Relaxed point defects in PZnCuS4 (I-4)

Each is one defect in a periodic cell, named by the atoms that it adds and removes. Nearby atoms may have rearranged, and its site needn't be the most stable one. Unless it was free, the lattice is the bulk crystal's, which may come from another functional.

S in place of one Zn atom (Cu8P8S33Zn7, charge +1, atomic moments summing to 0.8 μB), loosely relaxed in r2SCAN:
56
Lattice="-10.9496 0 0 0 -10.9496 0 -5.4748 -5.4748 9.2977" pbc="T T T"
S -4.22 -9.711 1.025
S -6.739 -6.668 1.015
S -1.325 -6.642 0.958
S -9.702 -4.232 1.046
S -4.214 -4.224 1.038
S -6.743 -1.225 1.048
S -1.332 -1.246 1.058
S -9.711 -9.808 1.219
Cu -2.683 -5.435 2.224
Cu -2.849 -10.995 2.299
Zn -5.48 -8.185 2.267
Cu -8.164 -5.406 2.271
Zn -10.948 -2.741 2.325
Zn -5.488 -2.748 2.313
Cu -8.13 -10.996 2.368
S -10.736 -8.714 2.707
S -3.908 -6.972 3.498
S -9.445 -12.412 3.598
S -4.019 -12.441 3.601
S -6.961 -9.426 3.573
S -9.308 -6.816 3.573
S -12.487 -3.994 3.57
S -6.992 -3.985 3.586
S -12.635 -9.757 3.76
P -2.78 -8.227 4.648
P -8.145 -8.124 4.646
P -2.773 -2.753 4.648
P -8.223 -13.681 4.657
S -12.415 -7.001 5.647
S -12.463 -12.499 5.735
S -6.95 -12.465 5.717
S -9.424 -9.343 5.711
S -6.885 -6.907 5.729
S -4.04 -3.989 5.701
S -9.5 -3.948 5.713
S -4.038 -9.381 5.779
Zn -8.198 -10.918 6.937
Cu -10.955 -8.203 6.932
Zn -13.661 -5.46 6.919
Cu -10.963 -13.685 6.981
Cu -5.467 -13.677 6.968
Zn -13.699 -10.961 6.992
Cu -5.453 -8.109 7.016
Zn -8.239 -5.453 6.962
S -12.2 -15.146 8.229
S -6.711 -15.126 8.237
S -15.214 -12.211 8.242
S -9.727 -12.182 8.181
S -12.17 -9.662 8.193
S -6.675 -9.636 8.164
S -9.748 -6.731 8.204
S -15.172 -6.68 8.309
P -10.944 -10.925 9.255
P -5.509 -10.924 9.272
P -10.962 -5.467 9.275
P -5.581 -5.498 9.282

Cu in place of one S atom (Cu9P8S31Zn8, charge +1), loosely relaxed in r2SCAN:
56
Lattice="-10.9496 0 0 0 -10.9496 0 -5.4748 -5.4748 9.2977" pbc="T T T"
P -10.779 -10.831 0.107
S -1.331 -6.69 0.985
S -6.747 -6.629 1.034
S -9.706 -4.238 1.047
S -4.189 -4.245 1.041
S -6.705 -1.35 1.034
S -4.209 -9.792 1.088
S -1.171 -1.157 1.087
Cu -9.279 -9.722 1.388
Zn -5.44 -8.175 2.165
Cu -2.7 -10.998 2.322
Cu -2.766 -5.503 2.32
Cu -8.239 -5.444 2.306
Zn -10.984 -2.743 2.312
Zn -5.428 -2.805 2.379
Zn -11.147 -7.928 2.526
Cu -7.818 -11.373 2.67
S -7.574 -9.215 2.916
S -3.94 -12.428 3.585
S -12.486 -9.48 3.568
S -4.011 -6.971 3.562
S -12.467 -4.029 3.574
S -6.989 -4.046 3.618
S -9.456 -12.498 3.672
S -9.589 -6.709 3.666
P -2.776 -8.22 4.648
P -8.422 -8.133 4.576
P -13.678 -2.757 4.649
P -8.201 -2.801 4.714
S -6.969 -7.089 5.589
S -12.415 -12.492 5.729
S -6.925 -12.456 5.698
S -9.541 -9.448 5.653
S -4.024 -9.423 5.732
S -12.447 -6.985 5.676
S -3.997 -3.956 5.722
S -9.429 -3.999 5.833
Zn -8.215 -10.962 6.95
Cu -10.974 -8.198 6.939
Cu -10.979 -13.736 7.011
Cu -5.456 -13.669 6.978
Zn -13.684 -10.97 6.968
Cu -5.499 -8.17 6.985
Zn -13.697 -5.494 6.965
Zn -8.079 -5.508 7.033
S -9.755 -12.198 8.2
S -12.186 -9.651 8.193
S -6.704 -9.681 8.193
S -9.72 -6.755 8.198
S -15.183 -6.722 8.234
S -12.211 -15.186 8.293
S -6.61 -15.134 8.277
S -15.189 -12.232 8.262
P -10.951 -10.898 9.254
P -5.481 -10.935 9.271
P -10.936 -5.519 9.293

Cu in place of one S atom (Cu9P8S31Zn8, charge -1), loosely relaxed in r2SCAN:
56
Lattice="-10.9496 0 0 0 -10.9496 0 -5.4748 -5.4748 9.2977" pbc="T T T"
P -5.522 -5.486 0.042
P -5.633 -10.896 0.092
P -10.96 -5.575 0.078
Cu -9.004 -9.516 0.402
S -1.11 -1.032 0.941
S -4.302 -9.687 1.075
S -6.781 -6.692 1.142
S -9.674 -4.274 1.051
S -4.259 -4.27 1.111
S -1.11 -6.798 1.209
S -6.875 -1.103 1.224
Cu -2.68 -10.906 2.203
Zn -10.94 -2.637 2.17
Cu -2.682 -5.533 2.279
Zn -5.54 -2.71 2.347
Zn -10.138 -8.887 2.444
Zn -5.501 -8.188 2.418
Cu -8.27 -5.483 2.396
Cu -8.349 -10.637 2.489
S -3.931 -12.374 3.466
S -9.47 -12.346 3.538
S -12.406 -9.463 3.471
S -12.459 -3.93 3.457
S -3.921 -6.951 3.592
S -7.059 -3.975 3.618
S -9.436 -6.952 3.693
S -6.908 -9.429 3.808
P -2.731 -2.699 4.549
P -8.3 -13.632 4.642
P -13.61 -8.256 4.588
P -8.182 -8.137 4.783
S -4.008 -3.913 5.605
S -12.439 -12.442 5.669
S -7.012 -12.42 5.688
S -3.944 -9.468 5.673
S -12.363 -6.999 5.652
S -9.596 -3.905 5.706
S -9.467 -9.391 5.822
S -6.971 -6.949 5.893
Zn -13.733 -5.535 6.807
Cu -5.499 -13.655 6.874
Cu -5.486 -8.353 6.938
Cu -11.099 -13.694 7.026
Zn -13.722 -11.006 6.985
Zn -8.244 -10.972 7.036
Cu -11.023 -8.24 7.016
Zn -8.334 -5.404 7.001
S -15.215 -6.793 8.017
S -6.769 -15.095 8.08
S -6.662 -9.775 8.244
S -9.929 -6.645 8.248
S -12.46 -15.114 8.324
S -15.186 -12.322 8.262
S -9.798 -12.24 8.261
S -12.226 -9.709 8.265
P -16.255 -16.239 9.039

Cu in place of one S atom (Cu9P8S31Zn8, charge -3), loosely relaxed in r2SCAN:
56
Lattice="-10.9496 0 0 0 -10.9496 0 -5.4748 -5.4748 9.2977" pbc="T T T"
P -5.532 -10.973 0.044
P -0.276 -10.773 0.124
P -10.986 -5.487 0.143
Zn -8.463 -8.815 0.785
S -1.608 -1.308 0.784
S -4.289 -9.732 1.103
S -6.761 -6.742 1.096
S -4.224 -4.311 1.103
S -1.136 -6.744 1.216
S -9.729 -4.202 1.177
S -6.805 -1.195 1.159
Cu -10.281 -9.866 1.859
Zn -10.993 -2.348 2.2
Cu -2.781 -10.995 2.309
Cu -2.673 -5.506 2.331
Cu -8.031 -10.748 2.395
Zn -5.493 -8.212 2.44
Cu -8.253 -5.499 2.417
Zn -5.553 -2.82 2.398
S -9.95 -11.572 3.229
S -12.497 -9.484 3.525
S -9.409 -7.149 3.502
S -12.473 -3.876 3.502
S -4.031 -12.421 3.609
S -3.951 -6.928 3.613
S -6.876 -4.191 3.681
S -6.828 -9.487 3.846
P -8.31 -2.829 4.487
P -2.76 -13.676 4.636
P -13.666 -8.27 4.618
P -8.193 -8.173 4.705
S -7.011 -12.556 5.685
S -12.464 -12.459 5.746
S -12.427 -6.992 5.697
S -9.568 -4.085 5.656
S -9.432 -9.395 5.828
S -3.988 -9.343 5.849
S -6.966 -6.963 5.836
S -3.997 -3.937 5.752
Cu -10.918 -13.7 6.906
Zn -8.141 -11.002 6.913
Cu -5.513 -13.673 6.98
Zn -13.749 -10.972 6.994
Cu -11.025 -8.242 6.976
Zn -13.771 -5.562 6.974
Zn -8.321 -5.465 6.964
Cu -5.482 -8.128 7.119
S -12.174 -15.192 8.15
S -6.887 -15.072 8.144
S -9.726 -12.241 8.213
S -6.656 -9.743 8.226
S -15.218 -12.225 8.29
S -12.191 -9.729 8.258
S -9.841 -6.76 8.259
S -15.318 -6.57 8.344
P -10.938 -10.989 9.294

Cu in place of one S atom (Cu9P8S31Zn8, charge -2, atomic moments summing to 0.7 μB), loosely relaxed in r2SCAN:
56
Lattice="-10.9496 0 0 0 -10.9496 0 -5.4748 -5.4748 9.2977" pbc="T T T"
P -5.524 -5.485 0.049
P -0.044 -5.537 0.047
P -5.505 -0.005 -0.001
Cu -9.042 -9.544 0.419
S -9.685 -4.26 1.031
S -1.118 -1.047 0.969
S -4.218 -9.713 1.091
S -4.279 -4.279 1.142
S -1.157 -6.762 1.152
S -6.762 -6.687 1.166
S -6.824 -1.127 1.176
Cu -2.627 -10.873 2.249
Zn -10.935 -2.64 2.186
Cu -2.682 -5.506 2.28
Zn -5.59 -2.698 2.348
Zn -5.436 -8.233 2.372
Cu -8.289 -5.482 2.381
Cu -8.268 -10.722 2.458
Zn -10.113 -9.04 2.518
S -3.941 -12.363 3.427
S -12.365 -9.446 3.535
S -12.465 -3.919 3.464
S -9.466 -12.366 3.557
S -9.438 -6.994 3.639
S -3.888 -6.952 3.592
S -7.097 -3.995 3.644
S -6.883 -9.442 3.772
P -2.77 -2.683 4.526
P -13.577 -8.218 4.633
P -8.339 -13.671 4.688
P -8.161 -8.145 4.738
S -4.074 -3.909 5.517
S -12.464 -12.411 5.611
S -7.041 -12.44 5.708
S -3.927 -9.447 5.683
S -12.367 -6.958 5.737
S -9.452 -9.393 5.778
S -6.948 -6.935 5.816
S -9.626 -3.919 5.795
Cu -5.495 -13.664 6.869
Cu -5.488 -8.324 6.912
Zn -13.744 -5.411 6.861
Cu -11.213 -13.667 7.048
Zn -13.712 -11.001 6.981
Zn -8.263 -10.966 7.035
Cu -10.949 -8.19 7.04
Zn -8.343 -5.494 7.048
S -15.231 -6.767 8.008
S -6.767 -15.123 8.065
S -15.222 -12.273 8.238
S -12.202 -9.707 8.245
S -6.689 -9.726 8.217
S -12.764 -14.868 8.29
S -9.819 -12.238 8.251
S -9.667 -6.864 8.38
P -16.277 -16.251 9.067

Cu in place of one P atom (Cu9P7S32Zn8, charge -4), relaxed in r2SCAN:
56
Lattice="-10.9496 0 0 0 -10.9496 0 -5.4748 -5.4748 9.2977" pbc="T T T"
P -10.95 -5.473 0.016
P -5.481 -5.472 0.001
Cu -10.925 -0.014 0
S -9.456 -9.528 1.022
S -1.483 -1.405 1.028
S -4.235 -9.772 1.119
S -6.759 -6.705 1.058
S -1.224 -6.672 1.133
S -9.728 -4.264 1.13
S -4.206 -4.235 1.059
S -6.735 -1.182 1.112
Zn -10.764 -8.298 2.244
Cu -2.736 -11.075 2.319
Cu -8.229 -10.827 2.324
Zn -5.499 -8.248 2.327
Cu -8.23 -5.5 2.341
Cu -2.736 -5.446 2.339
Zn -11.14 -2.651 2.256
Zn -5.462 -2.697 2.329
S -12.467 -9.494 3.44
S -9.432 -12.407 3.453
S -3.95 -6.971 3.539
S -6.999 -3.985 3.551
S -4.003 -12.444 3.685
S -6.946 -9.454 3.693
S -9.417 -6.914 3.686
S -12.492 -4.044 3.696
P -13.633 -8.264 4.567
P -8.263 -2.693 4.575
P -8.17 -8.163 4.725
P -2.787 -2.788 4.727
S -6.972 -12.417 5.612
S -3.977 -9.48 5.606
S -12.381 -7.015 5.602
S -9.52 -3.94 5.609
S -12.445 -12.471 5.758
S -9.462 -9.427 5.755
S -6.938 -6.995 5.852
S -4.018 -3.951 5.856
Cu -10.919 -13.694 6.961
Cu -5.608 -13.696 6.968
Zn -8.183 -10.977 6.974
Zn -13.728 -10.93 6.972
Cu -10.979 -8.203 6.957
Cu -5.357 -8.22 6.963
Zn -13.761 -5.663 7.035
Zn -8.13 -5.291 7.047
S -12.151 -15.204 8.163
S -15.242 -12.198 8.194
S -12.194 -9.665 8.243
S -6.657 -9.705 8.178
S -15.016 -6.961 8.246
S -9.748 -6.703 8.178
S -6.879 -14.948 8.272
S -9.709 -12.236 8.256
P -10.955 -5.478 9.284

Cu in place of one P atom (Cu9P7S32Zn8, charge -3, atomic moments summing to 0.8 μB), relaxed in r2SCAN:
56
Lattice="-10.9496 0 0 0 -10.9496 0 -5.4748 -5.4748 9.2977" pbc="T T T"
P -10.949 -5.473 0.006
Cu -10.944 -0.004 0
S -9.466 -9.53 0.978
S -1.483 -1.424 0.97
S -4.233 -9.77 1.119
S -6.744 -6.699 1.063
S -1.233 -6.667 1.121
S -9.72 -4.273 1.12
S -4.213 -4.248 1.064
S -6.731 -1.185 1.118
Zn -10.792 -8.287 2.216
Zn -11.111 -2.661 2.227
Cu -2.702 -11.073 2.292
Cu -8.249 -10.83 2.309
Zn -5.486 -8.242 2.333
Cu -8.225 -5.502 2.339
Cu -2.733 -5.446 2.342
Zn -5.466 -2.708 2.333
S -9.442 -12.412 3.467
S -12.456 -9.494 3.455
S -3.943 -6.968 3.55
S -7.002 -3.99 3.555
S -3.981 -12.446 3.654
S -6.967 -9.45 3.668
S -9.424 -6.926 3.657
S -12.481 -4.025 3.668
P -13.634 -8.256 4.577
P -8.261 -2.705 4.582
P -8.18 -8.162 4.715
P -2.778 -2.786 4.715
S -6.975 -12.437 5.635
S -3.974 -9.453 5.639
S -12.402 -7.01 5.634
S -9.503 -3.948 5.638
S -12.442 -12.477 5.749
S -9.465 -9.42 5.746
S -6.943 -6.982 5.838
S -4.017 -3.961 5.838
Cu -10.923 -13.696 6.958
Cu -5.608 -13.724 6.989
Zn -8.185 -10.962 6.964
Zn -13.719 -10.94 6.968
Cu -10.979 -8.207 6.957
Cu -5.362 -8.179 6.992
Zn -13.762 -5.637 7.066
Zn -8.137 -5.315 7.078
S -12.148 -15.197 8.174
S -15.24 -12.2 8.19
S -9.717 -12.223 8.242
S -12.183 -9.678 8.239
S -6.657 -9.703 8.176
S -9.755 -6.709 8.184
S -6.899 -14.938 8.329
S -15.004 -6.959 8.313
P -10.952 -10.95 9.293
P -10.956 -5.478 9.292

Zn in place of one S atom (Cu8P8S31Zn9, charge +2), loosely relaxed in r2SCAN:
56
Lattice="-10.9496 0 0 0 -10.9496 0 -5.4748 -5.4748 9.2977" pbc="T T T"
P -0.023 -5.458 0.002
P -5.476 -0.034 0.021
Zn -8.619 -10.002 0.611
S -6.767 -6.65 1.048
S -1.352 -6.688 1.013
S -6.779 -1.31 1.041
S -4.238 -9.75 1.063
S -9.703 -4.246 1.064
S -4.241 -4.224 1.06
S -1.092 -1.123 1.084
Zn -5.424 -8.116 2.247
Cu -2.688 -10.963 2.253
Cu -2.781 -5.465 2.319
Cu -8.208 -5.426 2.303
Zn -10.953 -2.747 2.322
Zn -5.467 -2.802 2.421
Cu -7.868 -11.266 2.668
Zn -11.306 -7.68 2.783
S -7.242 -9.279 3.251
S -3.93 -12.397 3.524
S -12.497 -9.471 3.548
S -3.996 -6.932 3.599
S -12.47 -4.001 3.565
S -7.025 -4.018 3.648
S -9.478 -12.445 3.675
S -9.476 -6.741 3.667
P -2.732 -13.666 4.617
P -2.812 -8.267 4.638
P -8.341 -8.145 4.645
P -8.233 -13.704 4.731
S -12.434 -7.029 5.633
S -12.435 -12.452 5.711
S -6.951 -12.435 5.722
S -4.061 -9.495 5.679
S -9.532 -9.437 5.677
S -6.967 -7.032 5.683
S -4.028 -3.913 5.671
S -9.482 -3.963 5.838
Zn -13.76 -5.535 6.779
Cu -5.543 -8.293 6.915
Cu -10.988 -8.223 6.949
Cu -11.019 -13.668 7.005
Cu -5.459 -13.644 6.964
Zn -13.706 -10.967 6.986
Zn -8.236 -10.947 6.981
Zn -8.109 -5.451 7.023
S -15.187 -6.835 8.075
S -9.775 -12.194 8.229
S -6.73 -9.678 8.236
S -12.216 -9.648 8.211
S -9.779 -6.71 8.183
S -12.325 -15.184 8.296
S -6.568 -15.138 8.257
S -15.208 -12.231 8.278
P -16.216 -5.464 9.233
P -10.984 -10.9 9.273

Zn in place of one S atom (Cu8P8S31Zn9, charge -2), loosely relaxed in r2SCAN:
56
Lattice="-10.9496 0 0 0 -10.9496 0 -5.4748 -5.4748 9.2977" pbc="T T T"
P -10.938 -5.433 0.013
P -5.526 -0.027 0.038
S -1.521 -1.39 0.723
S -6.761 -6.681 1.022
S -4.208 -4.254 1.034
S -4.251 -9.763 1.095
S -1.23 -6.627 1.108
S -9.696 -4.204 1.117
S -6.758 -1.283 1.144
Zn -9.958 -10.029 1.669
Cu -2.636 -10.998 2.227
Zn -10.55 -7.919 2.191
Zn -11.002 -2.499 2.184
Zn -5.45 -8.137 2.285
Cu -2.731 -5.424 2.337
Cu -8.14 -5.412 2.354
Zn -5.473 -2.826 2.412
Cu -7.876 -11.161 2.719
S -9.978 -11.697 3.178
S -12.476 -9.358 3.424
S -3.895 -12.429 3.54
S -12.407 -3.94 3.536
S -6.968 -9.341 3.581
S -3.988 -6.89 3.586
S -6.783 -4.186 3.718
S -9.398 -6.707 3.79
P -8.218 -2.838 4.537
P -2.752 -8.24 4.564
P -13.634 -2.728 4.633
P -8.212 -8.111 4.693
S -4.008 -9.498 5.626
S -12.393 -12.469 5.744
S -6.917 -12.506 5.674
S -9.452 -9.39 5.725
S -12.452 -7.012 5.669
S -3.942 -3.919 5.733
S -6.928 -7.004 5.822
S -9.46 -4.016 5.79
Zn -13.702 -10.961 6.948
Zn -8.164 -11.019 6.871
Cu -5.444 -8.324 6.896
Cu -10.994 -8.222 6.929
Cu -10.954 -13.758 6.993
Cu -5.449 -13.657 6.967
Zn -13.705 -5.526 6.954
Zn -8.238 -5.473 7.025
S -6.677 -15.171 8.15
S -15.208 -6.83 8.108
S -9.74 -12.211 8.196
S -12.187 -9.68 8.204
S -6.68 -9.722 8.171
S -9.827 -6.753 8.233
S -12.252 -15.185 8.289
S -15.179 -12.202 8.272
P -5.548 -5.6 9.213
P -10.951 -10.943 9.263

Zn in place of one S atom (Cu8P8S31Zn9, charge -4), loosely relaxed in r2SCAN:
56
Lattice="-10.9496 0 0 0 -10.9496 0 -5.4748 -5.4748 9.2977" pbc="T T T"
P -5.476 -10.934 0.081
P -10.971 -5.5 0.095
S -1.413 -1.288 0.711
S -6.726 -6.656 0.982
S -4.234 -4.224 0.954
S -9.703 -4.227 1.137
S -6.728 -1.278 1.138
S -4.213 -9.732 1.161
S -1.307 -6.641 1.191
Zn -10.056 -10.034 1.707
Zn -10.987 -2.506 2.163
Cu -2.523 -10.863 2.302
Cu -8.092 -5.399 2.328
Zn -5.368 -8.046 2.367
Cu -2.816 -5.401 2.354
Zn -5.469 -2.852 2.399
Zn -10.903 -8.059 2.467
Cu -7.885 -11.179 2.679
S -9.947 -11.747 3.195
S -3.809 -12.483 3.4
S -7.034 -9.305 3.449
S -12.386 -3.929 3.485
S -12.55 -9.268 3.663
S -4.017 -6.804 3.677
S -9.368 -6.737 3.683
S -6.771 -4.192 3.738
P -8.228 -8.115 4.645
P -8.216 -2.853 4.582
P -13.598 -2.721 4.599
P -13.778 -8.105 4.993
S -4.498 -10.039 5.497
S -12.099 -6.633 5.524
S -6.886 -12.49 5.664
S -9.455 -9.365 5.724
S -3.881 -3.891 5.74
S -12.416 -12.463 5.758
S -6.93 -7.081 5.821
S -9.452 -4.068 5.816
Cu -5.485 -8.552 6.826
Zn -13.961 -10.977 6.853
Zn -8.116 -10.969 6.852
Cu -11.018 -8.081 6.892
Zn -13.514 -5.533 6.885
Cu -10.96 -13.77 6.98
Cu -5.398 -13.617 6.961
Zn -8.188 -5.512 7.028
S -15.169 -6.903 7.839
S -12.219 -9.691 8.046
S -6.581 -15.203 8.084
S -9.74 -12.18 8.13
S -6.725 -9.747 8.31
S -9.776 -6.728 8.304
S -12.229 -15.141 8.371
S -15.189 -12.285 8.428
P -5.373 -5.633 9.09
P -10.982 -10.904 9.168

Zn in place of one S atom (Cu8P8S31Zn9, charge +1, atomic moments summing to 0.7 μB), loosely relaxed in r2SCAN:
56
Lattice="-10.9496 0 0 0 -10.9496 0 -5.4748 -5.4748 9.2977" pbc="T T T"
P -5.546 -10.934 0.019
Zn -9.233 -9.485 0.995
S -1.217 -1.188 1.01
S -4.269 -9.735 1.078
S -6.77 -6.677 1.085
S -1.266 -6.72 1.051
S -9.683 -4.265 1.056
S -4.228 -4.258 1.065
S -6.811 -1.259 1.054
Cu -2.712 -10.958 2.254
Zn -5.449 -8.142 2.311
Cu -8.214 -5.45 2.343
Cu -2.729 -5.479 2.299
Zn -5.482 -2.755 2.344
Zn -10.958 -2.718 2.266
Zn -10.922 -8.077 2.43
Cu -7.928 -11.072 2.588
S -3.947 -12.403 3.528
S -12.443 -9.477 3.512
S -12.462 -3.985 3.536
S -9.473 -12.394 3.597
S -6.983 -9.38 3.6
S -3.943 -6.927 3.583
S -7.021 -3.988 3.61
S -9.427 -6.851 3.665
P -2.714 -8.219 4.61
P -2.737 -2.725 4.602
P -8.253 -13.676 4.666
P -8.245 -8.167 4.713
S -12.426 -12.463 5.688
S -6.983 -12.458 5.727
S -3.963 -9.457 5.675
S -9.497 -9.426 5.735
S -12.387 -6.999 5.663
S -9.545 -3.946 5.718
S -4.012 -3.944 5.656
S -6.968 -6.983 5.779
Cu -5.467 -13.689 6.935
Cu -5.484 -8.309 6.909
Zn -13.698 -5.501 6.859
Cu -11.036 -13.713 7.004
Zn -13.679 -10.98 6.967
Zn -8.252 -10.969 7.003
Cu -10.988 -8.233 6.98
Zn -8.253 -5.423 6.984
S -15.194 -6.804 8.081
S -6.681 -15.149 8.187
S -15.191 -12.266 8.24
S -9.776 -12.238 8.24
S -12.204 -9.686 8.234
S -6.686 -9.719 8.215
S -9.82 -6.687 8.208
S -12.335 -15.136 8.302
P -5.41 -5.497 9.167
P -16.415 -10.974 9.296
P -10.974 -10.944 9.295

Zn in place of one S atom (Cu8P8S31Zn9, charge -1, atomic moments summing to 0.6 μB), loosely relaxed in r2SCAN:
56
Lattice="-10.9496 0 0 0 -10.9496 0 -5.4748 -5.4748 9.2977" pbc="T T T"
P -10.928 -5.449 0.008
P -5.506 -0.021 0.021
S -1.461 -1.324 0.753
S -6.747 -6.682 1.012
S -4.199 -4.256 1.041
S -4.241 -9.749 1.084
S -1.256 -6.667 1.069
S -9.699 -4.215 1.108
S -6.742 -1.29 1.102
Zn -9.994 -10.099 1.741
Cu -2.654 -10.988 2.226
Zn -10.976 -2.49 2.196
Zn -5.442 -8.128 2.275
Cu -8.143 -5.415 2.32
Cu -2.706 -5.431 2.326
Zn -10.88 -7.995 2.422
Zn -5.473 -2.821 2.402
Cu -7.809 -11.146 2.673
S -9.864 -11.743 3.256
S -3.906 -12.417 3.537
S -12.492 -9.411 3.505
S -12.4 -3.921 3.516
S -6.943 -9.353 3.578
S -3.97 -6.888 3.584
S -9.382 -6.791 3.679
S -6.831 -4.168 3.689
P -8.26 -2.855 4.546
P -13.634 -13.665 4.62
P -2.767 -8.207 4.615
P -8.204 -8.142 4.685
S -6.954 -12.509 5.637
S -12.388 -12.463 5.734
S -4.001 -9.465 5.676
S -9.45 -9.393 5.727
S -12.429 -6.994 5.675
S -3.944 -3.917 5.709
S -6.932 -6.99 5.785
S -9.476 -4.05 5.777
Cu -5.454 -13.636 6.924
Zn -8.167 -11.023 6.879
Cu -5.473 -8.299 6.925
Cu -10.981 -8.216 6.941
Zn -13.683 -5.49 6.946
Cu -10.947 -13.753 6.979
Zn -13.68 -10.966 6.965
Zn -8.236 -5.486 7.021
S -6.686 -15.134 8.12
S -15.207 -6.784 8.104
S -9.731 -12.215 8.188
S -12.173 -9.678 8.208
S -6.688 -9.727 8.188
S -9.794 -6.758 8.24
S -12.234 -15.169 8.285
S -15.178 -12.219 8.265
P -5.533 -5.53 9.172
P -10.934 -10.944 9.26

Zn in place of one S atom (Cu8P8S31Zn9, charge -3, atomic moments summing to 0.7 μB), loosely relaxed in r2SCAN:
56
Lattice="-10.9496 0 0 0 -10.9496 0 -5.4748 -5.4748 9.2977" pbc="T T T"
P -10.929 -5.433 0.031
P -5.528 -10.923 0.17
S -1.517 -1.373 0.721
S -4.043 -9.544 0.979
S -4.209 -4.255 1.039
S -6.73 -6.675 1.053
S -1.227 -6.633 1.12
S -9.68 -4.188 1.125
S -7.011 -1.563 1.16
Zn -9.947 -10.067 1.679
Cu -2.664 -10.92 2.2
Zn -10.558 -7.955 2.194
Zn -11.003 -2.484 2.194
Zn -5.366 -8.182 2.262
Cu -2.741 -5.438 2.343
Cu -8.126 -5.396 2.376
Zn -5.577 -2.847 2.386
Cu -7.915 -11.275 2.733
S -10.059 -11.681 3.251
S -3.909 -12.438 3.464
S -12.453 -9.354 3.487
S -7.001 -9.378 3.49
S -12.417 -3.934 3.524
S -3.994 -6.88 3.629
S -9.396 -6.726 3.776
S -6.745 -4.249 3.806
P -8.165 -2.848 4.512
P -13.653 -13.654 4.598
P -2.743 -8.224 4.591
P -8.195 -8.138 4.66
S -4.009 -9.502 5.63
S -6.9 -12.491 5.681
S -12.409 -12.448 5.709
S -9.441 -9.384 5.726
S -12.451 -7.004 5.707
S -3.94 -3.902 5.713
S -6.936 -7.028 5.809
S -9.459 -3.98 5.765
Zn -13.7 -10.965 6.945
Zn -8.161 -11.013 6.868
Cu -5.451 -8.333 6.89
Cu -10.979 -13.751 6.969
Cu -5.426 -13.642 6.966
Cu -10.963 -8.19 6.962
Zn -13.67 -5.472 6.985
Zn -8.286 -5.479 7.026
S -6.649 -15.194 8.103
S -15.206 -6.821 8.069
S -9.749 -12.199 8.164
S -12.165 -9.699 8.176
S -6.673 -9.724 8.187
S -12.253 -15.145 8.29
S -15.165 -12.203 8.293
S -9.841 -6.706 8.266
P -5.535 -5.61 9.197
P -10.941 -10.946 9.267

Zn in place of one P atom (Cu8P7S32Zn9, charge -3), relaxed in r2SCAN:
56
Lattice="-10.9496 0 0 0 -10.9496 0 -5.4748 -5.4748 9.2977" pbc="T T T"
P -10.948 -5.474 0.01
P -5.478 -5.476 0
S -4.231 -9.764 1.112
S -9.481 -9.537 1.074
S -6.749 -6.7 1.063
S -1.231 -6.674 1.122
S -9.719 -4.265 1.118
S -4.209 -4.247 1.062
S -1.471 -1.413 1.072
S -6.735 -1.191 1.107
Cu -2.746 -11.047 2.328
Cu -8.213 -10.859 2.339
Zn -10.794 -8.26 2.278
Zn -5.484 -8.238 2.333
Cu -8.224 -5.494 2.336
Cu -2.736 -5.454 2.337
Zn -11.108 -2.689 2.283
Zn -5.468 -2.711 2.33
S -9.435 -12.415 3.472
S -12.465 -9.489 3.461
S -3.947 -6.965 3.558
S -6.999 -3.991 3.562
S -4.001 -12.447 3.668
S -6.949 -9.451 3.676
S -9.413 -6.905 3.676
S -12.492 -4.047 3.683
P -13.64 -8.256 4.584
P -8.256 -2.702 4.587
P -8.175 -8.167 4.71
P -2.78 -2.781 4.711
S -6.973 -12.422 5.626
S -3.976 -9.474 5.626
S -12.379 -7.016 5.618
S -9.523 -3.939 5.62
S -12.439 -12.474 5.74
S -9.466 -9.423 5.736
S -6.943 -6.991 5.835
S -4.014 -3.956 5.832
Cu -10.927 -13.695 6.96
Cu -5.578 -13.689 6.959
Zn -8.186 -10.959 6.963
Zn -13.715 -10.943 6.966
Cu -10.97 -8.209 6.958
Cu -5.383 -8.224 6.959
Zn -13.733 -5.63 7.01
Zn -8.166 -5.322 7.021
S -12.153 -15.196 8.174
S -6.896 -14.95 8.231
S -15.233 -12.202 8.197
S -9.72 -12.221 8.241
S -12.178 -9.68 8.236
S -6.662 -9.7 8.185
S -15.016 -6.94 8.213
S -9.748 -6.711 8.187
P -10.955 -5.479 9.289
Zn -5.476 -5.475 9.296

Zn in place of one P atom (Cu8P7S32Zn9, charge -2, atomic moments summing to 0.8 μB), relaxed in r2SCAN:
56
Lattice="-10.9496 0 0 0 -10.9496 0 -5.4748 -5.4748 9.2977" pbc="T T T"
P -10.952 -5.487 0.011
P -5.479 -5.48 0.003
S -4.22 -9.757 1.113
S -6.749 -6.702 1.066
S -1.24 -6.687 1.12
S -9.72 -4.275 1.11
S -4.207 -4.256 1.067
S -1.441 -1.349 1.055
S -6.72 -1.201 1.106
S -9.542 -9.601 1.17
Cu -2.723 -11.07 2.349
Zn -10.817 -8.212 2.317
Zn -5.476 -8.223 2.334
Cu -8.219 -5.494 2.334
Cu -2.739 -5.469 2.34
Zn -11.102 -2.696 2.255
Zn -5.467 -2.732 2.331
Cu -8.195 -10.889 2.356
S -9.445 -12.427 3.469
S -12.469 -9.484 3.484
S -3.954 -6.956 3.58
S -12.489 -4.03 3.648
S -6.996 -4.001 3.572
S -4.001 -12.447 3.664
S -6.943 -9.442 3.672
S -9.412 -6.892 3.684
P -13.651 -8.247 4.605
P -8.266 -2.724 4.584
P -8.181 -8.173 4.71
P -13.714 -2.775 4.704
S -6.998 -12.421 5.62
S -3.977 -9.476 5.646
S -12.376 -7.013 5.628
S -9.549 -3.948 5.605
S -12.428 -12.473 5.735
S -9.473 -9.431 5.727
S -6.945 -6.993 5.827
S -4 -3.965 5.811
Cu -5.563 -13.636 6.923
Cu -10.934 -13.701 6.967
Zn -13.697 -10.952 6.975
Zn -8.21 -10.957 6.973
Cu -10.961 -8.21 6.963
Cu -5.376 -8.207 6.962
Zn -13.719 -5.631 7.011
Zn -8.193 -5.338 6.989
S -12.157 -15.194 8.194
S -6.899 -14.93 8.164
S -15.219 -12.231 8.217
S -9.726 -12.226 8.243
S -12.173 -9.682 8.238
S -6.655 -9.715 8.181
S -15.027 -6.929 8.223
S -9.737 -6.711 8.194
Zn -5.475 -16.358 9.207
P -10.944 -5.474 9.295
